Relaxed structures from a DFT study of Rh(cyclo[CCHCHCHCH])(C2H4)2 adsorbed on Rh(111)

They can include metastable forms and reference structures, such as a clean host or a free molecule. Learned potentials proposed many of the starting structures, and made any amorphous part.

A slab (C9H12Rh101), relaxed in rev-vdW-DF2 with the first 50 atoms held:
122
Lattice="13.4753 0 0 -6.7377 11.67 0 0 0 25" pbc="T T F"
Rh 0 1.556 6
Rh 2.695 1.556 6
Rh 5.39 1.556 6
Rh 8.085 1.556 6
Rh 10.78 1.556 6
Rh -1.347 3.89 6
Rh 1.348 3.89 6
Rh 4.043 3.89 6
Rh 6.738 3.89 6
Rh 9.433 3.89 6
Rh -2.695 6.224 6
Rh 0 6.224 6
Rh 2.695 6.224 6
Rh 5.39 6.224 6
Rh 8.085 6.224 6
Rh -4.043 8.558 6
Rh -1.347 8.558 6
Rh 1.348 8.558 6
Rh 4.043 8.558 6
Rh 6.738 8.558 6
Rh -5.39 10.892 6
Rh -2.695 10.892 6
Rh 0 10.892 6
Rh 2.695 10.892 6
Rh 5.39 10.892 6
Rh 1.348 0.778 8.2
Rh 4.043 0.778 8.2
Rh 6.738 0.778 8.2
Rh 9.433 0.778 8.2
Rh 12.128 0.778 8.2
Rh 0 3.112 8.2
Rh 2.695 3.112 8.2
Rh 5.39 3.112 8.2
Rh 8.085 3.112 8.2
Rh 10.78 3.112 8.2
Rh -1.347 5.446 8.2
Rh 1.348 5.446 8.2
Rh 4.043 5.446 8.2
Rh 6.738 5.446 8.2
Rh 9.433 5.446 8.2
Rh -2.695 7.78 8.2
Rh 0 7.78 8.2
Rh 2.695 7.78 8.2
Rh 5.39 7.78 8.2
Rh 8.085 7.78 8.2
Rh -4.043 10.114 8.2
Rh -1.347 10.114 8.2
Rh 1.348 10.114 8.2
Rh 4.043 10.114 8.2
Rh 6.738 10.114 8.2
Rh 1.346 2.337 10.357
Rh 4.042 2.334 10.353
Rh 6.74 2.343 10.357
Rh 9.431 2.347 10.361
Rh 12.124 2.337 10.357
Rh -2.703 4.683 10.378
Rh -0.006 4.672 10.357
Rh 2.696 4.676 10.36
Rh 5.393 4.679 10.358
Rh 8.087 4.692 10.381
Rh -4.046 7.007 10.38
Rh -1.363 7 10.376
Rh 1.344 7.003 10.358
Rh 4.043 7.022 10.379
Rh 6.751 7.009 10.372
Rh -5.37 9.326 10.373
Rh -2.704 9.329 10.377
Rh -0.006 9.33 10.367
Rh 2.707 9.326 10.378
Rh 5.383 9.329 10.379
Rh -4.045 11.665 10.355
Rh -1.347 11.666 10.356
Rh 1.352 11.665 10.363
Rh 4.041 11.667 10.354
Rh 6.739 11.661 10.358
Rh 8.081 1.547 12.529
Rh 0 1.563 12.528
Rh 2.693 1.56 12.526
Rh 5.392 1.555 12.529
Rh 10.78 1.557 12.528
Rh -1.341 3.882 12.526
Rh 1.346 3.888 12.527
Rh 4.031 3.867 12.522
Rh 6.718 3.871 12.53
Rh 9.421 3.855 12.521
Rh 0.003 6.214 12.528
Rh 2.677 6.225 12.536
Rh 5.334 6.164 12.495
Rh 1.347 8.548 12.525
Rh -1.314 8.583 12.526
Rh 6.713 8.608 12.515
Rh -5.39 10.917 12.524
Rh -2.688 10.922 12.525
Rh 0.005 10.901 12.53
Rh 2.698 10.894 12.531
Rh 5.393 10.917 12.521
Rh -2.696 6.208 12.62
Rh 8.071 6.22 12.714
Rh -4.027 8.591 12.681
Rh 4.072 8.548 12.788
C 8.893 6.031 14.723
C -3.176 6.494 14.675
C 8.014 7.179 14.688
Rh 6.014 7.317 14.669
C -3.231 7.963 14.716
C -4.601 8.39 14.724
H 3.501 10.096 14.742
C 3.817 9.037 14.857
H 8.628 5.044 15.108
H -2.392 8.575 15.054
H -4.952 9.347 15.114
H -2.391 5.957 15.219
H 2.98 8.427 15.222
H 4.681 5.031 15.387
H 5.751 9.748 15.543
C 5.062 8.895 15.634
C 4.878 5.948 15.948
H 3.992 6.49 16.286
H 6.904 5.406 16.459
C 6.128 6.168 16.532
H 4.928 8.579 16.68
H 6.251 6.878 17.353

A slab (C9H12Rh101), relaxed in rev-vdW-DF2 with the first 50 atoms held:
122
Lattice="13.4753 0 0 -6.7377 11.67 0 0 0 25" pbc="T T F"
Rh 0 1.556 6
Rh 2.695 1.556 6
Rh 5.39 1.556 6
Rh 8.085 1.556 6
Rh 10.78 1.556 6
Rh -1.347 3.89 6
Rh 1.348 3.89 6
Rh 4.043 3.89 6
Rh 6.738 3.89 6
Rh 9.433 3.89 6
Rh -2.695 6.224 6
Rh 0 6.224 6
Rh 2.695 6.224 6
Rh 5.39 6.224 6
Rh 8.085 6.224 6
Rh -4.043 8.558 6
Rh -1.347 8.558 6
Rh 1.348 8.558 6
Rh 4.043 8.558 6
Rh 6.738 8.558 6
Rh -5.39 10.892 6
Rh -2.695 10.892 6
Rh 0 10.892 6
Rh 2.695 10.892 6
Rh 5.39 10.892 6
Rh 1.348 0.778 8.2
Rh 4.043 0.778 8.2
Rh 6.738 0.778 8.2
Rh 9.433 0.778 8.2
Rh 12.128 0.778 8.2
Rh 0 3.112 8.2
Rh 2.695 3.112 8.2
Rh 5.39 3.112 8.2
Rh 8.085 3.112 8.2
Rh 10.78 3.112 8.2
Rh -1.347 5.446 8.2
Rh 1.348 5.446 8.2
Rh 4.043 5.446 8.2
Rh 6.738 5.446 8.2
Rh 9.433 5.446 8.2
Rh -2.695 7.78 8.2
Rh 0 7.78 8.2
Rh 2.695 7.78 8.2
Rh 5.39 7.78 8.2
Rh 8.085 7.78 8.2
Rh -4.043 10.114 8.2
Rh -1.347 10.114 8.2
Rh 1.348 10.114 8.2
Rh 4.043 10.114 8.2
Rh 6.738 10.114 8.2
Rh 0.004 0.016 10.374
Rh 2.692 0.013 10.396
Rh 5.385 0.004 10.355
Rh 8.085 0.002 10.356
Rh 10.786 0.004 10.354
Rh -1.333 2.331 10.372
Rh 1.351 2.333 10.38
Rh 4.029 2.332 10.367
Rh 6.733 2.332 10.357
Rh 9.439 2.337 10.359
Rh -2.684 4.665 10.367
Rh 0.013 4.659 10.379
Rh 2.681 4.656 10.382
Rh 5.378 4.66 10.365
Rh 8.087 4.669 10.357
Rh -4.041 7.01 10.361
Rh -1.346 7 10.36
Rh 1.347 6.997 10.356
Rh 4.039 6.996 10.357
Rh 6.738 7.002 10.354
Rh -5.387 9.346 10.368
Rh -2.699 9.346 10.375
Rh -0.003 9.337 10.356
Rh 2.696 9.336 10.357
Rh 5.394 9.341 10.354
Rh 5.419 1.558 12.511
Rh 8.092 1.557 12.529
Rh 10.772 1.55 12.529
Rh -1.376 3.908 12.521
Rh 4.078 3.907 12.52
Rh 6.751 3.895 12.529
Rh 9.43 3.891 12.529
Rh -2.697 6.229 12.531
Rh 0.002 6.249 12.526
Rh 5.395 6.228 12.528
Rh 8.089 6.223 12.53
Rh 2.701 6.253 12.527
Rh 6.733 8.539 12.517
Rh -1.343 8.556 12.534
Rh 1.352 8.563 12.527
Rh 4.044 8.557 12.527
Rh -5.413 10.851 12.542
Rh 0.013 10.888 12.515
Rh 2.695 10.89 12.526
Rh 5.373 10.886 12.518
Rh -0.009 1.539 12.615
Rh -4.036 8.552 12.551
Rh -2.666 10.874 12.564
Rh 2.713 1.56 12.712
Rh 1.336 3.921 12.696
C 0.549 1.813 14.644
C 1.964 1.329 14.678
C 2.832 2.493 14.721
C 0.62 3.285 14.714
C 1.993 3.701 14.75
Rh -4.138 11.149 14.837
H 5.149 0.766 14.992
H 7.296 9.248 15.02
H 6.501 10.904 15.038
H 3.857 2.499 15.092
H -0.21 3.893 15.076
H -0.24 1.299 15.204
H 2.343 4.649 15.159
H -1.387 10.626 15.25
C 7.343 10.288 15.361
C -1.971 11.525 15.463
C -5.405 10.597 16.518
C -2.804 11.58 16.574
H 3.62 0.869 16.993
H -4.915 9.796 17.077
H -5.645 11.488 17.104
H -2.85 10.734 17.26

A slab (C9H12Rh101), relaxed in rev-vdW-DF2 with the first 50 atoms held:
122
Lattice="13.4753 0 0 -6.7377 11.67 0 0 0 25" pbc="T T F"
Rh 0 1.556 6
Rh 2.695 1.556 6
Rh 5.39 1.556 6
Rh 8.085 1.556 6
Rh 10.78 1.556 6
Rh -1.347 3.89 6
Rh 1.348 3.89 6
Rh 4.043 3.89 6
Rh 6.738 3.89 6
Rh 9.433 3.89 6
Rh -2.695 6.224 6
Rh 0 6.224 6
Rh 2.695 6.224 6
Rh 5.39 6.224 6
Rh 8.085 6.224 6
Rh -4.043 8.558 6
Rh -1.347 8.558 6
Rh 1.348 8.558 6
Rh 4.043 8.558 6
Rh 6.738 8.558 6
Rh -5.39 10.892 6
Rh -2.695 10.892 6
Rh 0 10.892 6
Rh 2.695 10.892 6
Rh 5.39 10.892 6
Rh 1.348 0.778 8.2
Rh 4.043 0.778 8.2
Rh 6.738 0.778 8.2
Rh 9.433 0.778 8.2
Rh 12.128 0.778 8.2
Rh 0 3.112 8.2
Rh 2.695 3.112 8.2
Rh 5.39 3.112 8.2
Rh 8.085 3.112 8.2
Rh 10.78 3.112 8.2
Rh -1.347 5.446 8.2
Rh 1.348 5.446 8.2
Rh 4.043 5.446 8.2
Rh 6.738 5.446 8.2
Rh 9.433 5.446 8.2
Rh -2.695 7.78 8.2
Rh 0 7.78 8.2
Rh 2.695 7.78 8.2
Rh 5.39 7.78 8.2
Rh 8.085 7.78 8.2
Rh -4.043 10.114 8.2
Rh -1.347 10.114 8.2
Rh 1.348 10.114 8.2
Rh 4.043 10.114 8.2
Rh 6.738 10.114 8.2
Rh 4.044 6.998 10.349
Rh 2.691 0 10.367
Rh 5.392 0.015 10.361
Rh 8.087 0.007 10.36
Rh -1.347 2.333 10.356
Rh 1.352 2.335 10.357
Rh 4.045 2.35 10.379
Rh 9.429 2.336 10.358
Rh 6.735 2.357 10.384
Rh 0.006 4.668 10.36
Rh 2.714 4.659 10.381
Rh 5.392 4.668 10.374
Rh 8.069 4.668 10.38
Rh 10.777 4.667 10.356
Rh -1.346 7.002 10.354
Rh 1.355 6.996 10.357
Rh 6.737 7.009 10.383
Rh 9.422 6.995 10.354
Rh -2.7 9.333 10.359
Rh 0.004 9.338 10.354
Rh 2.704 9.333 10.365
Rh 5.403 9.32 10.387
Rh 8.075 9.328 10.37
Rh 4.048 11.665 10.362
Rh 6.738 11.665 10.359
Rh 2.682 1.548 12.529
Rh 5.39 1.516 12.52
Rh 8.103 1.546 12.527
Rh -0.002 1.559 12.528
Rh 10.786 1.553 12.528
Rh -1.344 3.888 12.528
Rh 1.332 3.88 12.527
Rh 9.457 3.881 12.526
Rh -2.676 6.219 12.525
Rh -0.006 6.226 12.526
Rh 2.655 6.236 12.511
Rh 5.373 6.237 12.537
Rh 8.136 6.234 12.514
Rh -4.016 8.551 12.514
Rh -1.338 8.557 12.527
Rh 1.346 8.562 12.523
Rh 4.019 8.586 12.543
Rh -5.384 10.903 12.531
Rh -2.684 10.886 12.527
Rh 0.003 10.885 12.528
Rh 2.691 10.896 12.528
Rh 5.388 10.907 12.534
Rh 4.026 3.866 12.714
Rh 6.77 3.881 12.709
Rh 6.77 8.576 12.777
C 5.316 5.7 14.519
C 4.196 4.735 14.686
C 6.56 4.901 14.661
C 7.571 9.084 14.727
H -5.707 10.179 14.66
C 4.738 3.409 14.774
C 6.21 3.51 14.774
Rh 5.135 7.686 14.752
H 8.524 8.529 14.811
H 7.505 5.331 15.001
H 3.211 5.015 15.061
H 4.211 2.55 15.19
H 6.845 2.741 15.217
H 2.571 7.049 15.405
C 3.266 7.782 15.824
C 6.604 8.748 15.772
H 2.918 8.817 15.752
H 6.037 9.605 16.173
H 6.958 8.081 16.569
C 4.25 7.419 16.749
H 4.362 6.378 17.062
H 4.66 8.158 17.438

A slab (C9H12Rh101), relaxed in rev-vdW-DF2 with the first 50 atoms held:
122
Lattice="13.4753 0 0 -6.7377 11.67 0 0 0 25" pbc="T T F"
Rh 0 1.556 6
Rh 2.695 1.556 6
Rh 5.39 1.556 6
Rh 8.085 1.556 6
Rh 10.78 1.556 6
Rh -1.347 3.89 6
Rh 1.348 3.89 6
Rh 4.043 3.89 6
Rh 6.738 3.89 6
Rh 9.433 3.89 6
Rh -2.695 6.224 6
Rh 0 6.224 6
Rh 2.695 6.224 6
Rh 5.39 6.224 6
Rh 8.085 6.224 6
Rh -4.043 8.558 6
Rh -1.347 8.558 6
Rh 1.348 8.558 6
Rh 4.043 8.558 6
Rh 6.738 8.558 6
Rh -5.39 10.892 6
Rh -2.695 10.892 6
Rh 0 10.892 6
Rh 2.695 10.892 6
Rh 5.39 10.892 6
Rh 1.348 0.778 8.2
Rh 4.043 0.778 8.2
Rh 6.738 0.778 8.2
Rh 9.433 0.778 8.2
Rh 12.128 0.778 8.2
Rh 0 3.112 8.2
Rh 2.695 3.112 8.2
Rh 5.39 3.112 8.2
Rh 8.085 3.112 8.2
Rh 10.78 3.112 8.2
Rh -1.347 5.446 8.2
Rh 1.348 5.446 8.2
Rh 4.043 5.446 8.2
Rh 6.738 5.446 8.2
Rh 9.433 5.446 8.2
Rh -2.695 7.78 8.2
Rh 0 7.78 8.2
Rh 2.695 7.78 8.2
Rh 5.39 7.78 8.2
Rh 8.085 7.78 8.2
Rh -4.043 10.114 8.2
Rh -1.347 10.114 8.2
Rh 1.348 10.114 8.2
Rh 4.043 10.114 8.2
Rh 6.738 10.114 8.2
Rh 5.386 0.001 10.36
Rh 8.088 0.006 10.359
Rh 10.787 0.012 10.388
Rh 13.471 0.004 10.364
Rh 1.346 2.337 10.352
Rh 4.038 2.333 10.358
Rh 6.745 2.333 10.361
Rh 9.445 2.338 10.387
Rh 12.118 2.334 10.381
Rh -0.013 4.66 10.369
Rh 2.688 4.666 10.358
Rh 5.395 4.668 10.359
Rh 8.103 4.658 10.389
Rh 10.779 4.657 10.383
Rh -1.356 6.995 10.361
Rh 1.343 6.997 10.358
Rh 4.043 7.003 10.357
Rh 6.739 7 10.363
Rh 9.43 6.998 10.361
Rh -5.395 9.343 10.366
Rh -2.7 9.335 10.36
Rh -0.002 9.335 10.357
Rh 2.696 9.341 10.355
Rh 5.388 9.334 10.35
Rh -4.052 11.667 10.367
Rh 8.041 1.535 12.526
Rh 0.032 1.565 12.522
Rh 2.701 1.557 12.52
Rh 5.38 1.555 12.53
Rh 1.355 3.895 12.517
Rh 4.04 3.893 12.53
Rh 6.713 3.894 12.523
Rh 0.003 6.23 12.527
Rh 2.696 6.226 12.53
Rh 5.382 6.223 12.53
Rh 8.072 6.239 12.53
Rh -2.695 6.265 12.529
Rh -4.05 8.566 12.533
Rh -1.346 8.561 12.527
Rh 1.342 8.55 12.529
Rh 4.039 8.552 12.526
Rh 6.73 8.557 12.529
Rh -2.701 10.891 12.53
Rh -0.011 10.882 12.529
Rh 2.676 10.857 12.523
Rh -1.336 3.889 12.601
Rh -5.4 10.889 12.58
Rh 5.384 10.863 12.552
Rh 10.743 1.527 12.693
Rh 9.413 3.918 12.716
C 11.383 2.033 14.647
C -1.811 3.499 14.634
Rh 12.749 0.543 14.724
C 9.947 1.867 14.72
C 10.358 4.176 14.731
C 9.313 3.196 14.764
H 9.437 0.977 15.089
H 10.25 5.199 15.098
H 0.889 2.768 15.153
H 8.323 3.362 15.189
H -0.951 3.92 15.166
H 5.882 9.483 15.173
H 3.757 10.711 15.399
H 1.8 1.199 15.451
C 0.871 1.764 15.584
C 5.795 10.29 15.907
C 4.605 10.984 16.034
C -0.022 1.426 16.609
H 6.561 10.313 16.684
H 4.385 11.585 16.918
H -0.746 2.159 16.971
H 0.221 0.627 17.311
